Relaxed structures: Pnma SrRuO3(010) on Fd-3m HfW2(100)

1 cell of SrRuO3(010) on 1 of HfW2(100), with [001] along [011]; the film is strained by −3.4% and −4.0% in the plane and +4.1% along its normal. The learned potential PET-MAD placed the film on the substrate, for up to three pairs of terminations. DFT then relaxed up to 6 Å on each side of the interface, with the rest of the substrate held and the rest of the film rigid, and the same atoms of each slab alone.

The interface (7 Hf, 18 O, 6 Ru, 6 Sr and 14 W atoms), relaxed in r2SCAN+rVV10:
51
Lattice="5.3444 0 0 0 5.3444 0 0 0 38.4" pbc="T T F"
W 2.678 1.236 7.402
W 2.676 4.111 7.4
Hf 0.005 0.002 8.25
W 1.336 2.676 9.124
W 4.018 2.672 9.124
Hf 2.676 5.344 10.071
W 0.002 1.333 11.024
W 0.003 4.009 11.026
Hf 2.672 2.673 11.957
W 1.336 0 12.925
W 4.008 0 12.925
Hf 0 2.672 13.87
W 2.679 1.344 14.797
W 2.678 4.006 14.803
Hf 0.021 0.002 15.74
W 1.33 2.659 16.709
W 4.016 2.665 16.686
Hf 2.708 0.035 17.593
W 0.01 1.205 18.611
W 0.047 3.96 18.591
Hf 2.75 2.734 19.435
Ru 2.176 0.039 20.223
O 1.11 3.659 20.298
O 0.378 0.845 20.532
Ru 4.819 2.619 20.824
O 3.097 1.559 21.1
O 3.491 4.144 21.061
Sr 4.64 0.112 22.862
O 4.966 2.676 23.042
Sr 2.102 2.84 22.977
O 1.796 0.007 23.122
O 3.105 1.617 24.822
O 3.677 4.289 24.805
Ru 4.728 2.663 25.007
Ru 2.039 5.338 24.994
O 0.442 1.062 25.232
O 0.991 3.727 25.231
Sr 2.042 2.51 27.035
O 4.436 2.649 27.035
Sr 4.749 5.182 27.035
O 2.354 5.321 27.035
O 0.568 1.137 28.842
O 0.878 3.809 28.842
Ru 4.731 2.629 29.077
Ru 2.059 5.302 29.077
O 3.24 1.45 29.311
O 3.551 4.122 29.311
Sr 4.714 0.077 31.119
O 5.027 2.61 31.119
Sr 2.077 2.749 31.119
O 1.764 5.282 31.119

The strained slab of Pnma SrRuO3(010) alone (18 O, 6 Ru and 6 Sr atoms), relaxed in r2SCAN+rVV10:
30
Lattice="5.3444 0 0 0 5.3444 0 0 0 24" pbc="T T F"
O 0.566 1.15 6.816
O 0.91 3.822 6.816
Ru 4.793 2.654 7.118
Ru 2.027 5.326 7.118
O 3.262 1.474 7.256
O 3.559 4.146 7.255
Sr 4.699 0.102 9.022
Sr 2.121 2.774 9.022
O 1.788 0.005 9.088
O 5.033 2.677 9.087
O 3.134 1.586 10.916
O 3.686 4.258 10.916
Ru 4.738 2.648 11.131
Ru 2.082 5.321 11.131
O 0.462 1.042 11.291
O 1.014 3.714 11.291
Sr 2.056 2.518 13.138
O 4.451 2.657 13.138
Sr 4.764 5.191 13.138
O 2.369 5.329 13.138
O 0.583 1.145 14.946
O 0.893 3.817 14.946
Ru 4.746 2.638 15.18
Ru 2.074 5.31 15.18
O 3.255 1.458 15.414
O 3.566 4.13 15.414
Sr 4.729 0.085 17.222
O 5.042 2.618 17.222
Sr 2.092 2.757 17.222
O 1.779 5.29 17.222

The interface (7 Hf, 18 O, 6 Ru, 6 Sr and 14 W atoms), relaxed in r2SCAN+rVV10:
51
Lattice="5.3444 0 0 0 5.3444 0 0 0 38.4" pbc="T T F"
Hf 0.011 2.675 7.251
W 2.678 1.325 7.97
W 2.682 4.025 7.967
Hf 0.005 5.343 8.906
W 1.34 2.674 9.835
W 4.011 2.673 9.834
Hf 2.674 5.344 10.764
W 0.002 1.332 11.722
W 0.001 4.011 11.721
Hf 2.672 2.672 12.668
W 1.336 0 13.613
W 4.008 0 13.613
Hf 0.014 2.678 14.538
W 2.667 1.352 15.496
W 2.68 4.02 15.495
Hf 0.016 0.01 16.421
W 1.363 2.704 17.382
W 4.034 2.708 17.373
Hf 2.633 0.071 18.468
W 5.221 1.313 19.148
W 5.333 4.082 19.214
O 2.201 0.722 20.434
Ru 1.447 2.54 20.805
Ru 3.916 5.2 20.898
O 4.98 1.582 21.052
O 2.983 3.549 21.079
O 0.306 4.157 21.186
Sr 1.358 5.323 23.041
O 1.545 2.471 23.122
Sr 4.102 2.689 23.102
O 3.842 5.308 23.139
O 0.308 4.166 24.921
O 5.083 1.497 25.005
Ru 1.36 2.536 25.11
Ru 4.031 5.225 25.119
O 2.419 0.933 25.323
O 2.967 3.61 25.28
Sr 4.006 2.404 27.155
O 1.057 2.543 27.155
Sr 1.369 5.076 27.155
O 4.319 5.215 27.155
O 2.533 1.031 28.962
O 2.843 3.703 28.962
Ru 1.352 2.524 29.197
Ru 4.024 5.196 29.197
O 5.205 1.344 29.431
O 0.171 4.016 29.431
O 1.647 2.504 31.238
Sr 4.042 2.643 31.238
O 3.729 5.176 31.238
Sr 1.334 5.315 31.238
